Sb2InP3 (P-6m2)

Sb2InP3 was derived from Sb2GaP3 (P-6m2; itself a randomly generated crystal) by replacing Ga by In.

PBE: plane-wave DFT (VASP), gave the structure
MACE-MPA-0: machine-learned potential, relaxed for itself

Computing times, on virtual CPUs of a shared server
Method | k-points | One run
PBE (VASP) | 10×10×5 | 2.2 min on 1 CPU
MACE-MPA-0 | n/a | under 1 s on 1 CPU
One run is the wall time to compute the 6-atom cell from scratch, at fixed geometry with those k-points, plus any analysis of its bands, orbitals and charges, which differs between methods.

The density of states is a broadened average over interpolated bands, and can be 20% or more from the value at the Fermi level itself. The formation energy's elemental references include orthorhombic P.

Property | PBE | MACE-MPA-0
Formation energy (eV/atom) | 0.205 | 0.227
Volume per atom (Å³) | 27.14 | 27.60
Density of states at E_F (states/eV per atom) | 0.37 | n/a

It has no band gap in PBE.

At 0 K, MACE-MPA-0 finds almost no stiffness against one strain. In PBE it is unstable against its elements.

The crystal is hexagonal (P-6m2). Its primitive cell in POSCAR format:
Sb2InP3
1.0
4.656 0 0
-2.328 4.0322 0
0 0 8.6738
P In Sb
3 1 2
Direct
0.6667 0.3333 0.8191
0.6667 0.3333 0.1809
0.3333 0.6667 0.5
0.6667 0.3333 0.5
0.3333 0.6667 0.1804
0.3333 0.6667 0.8196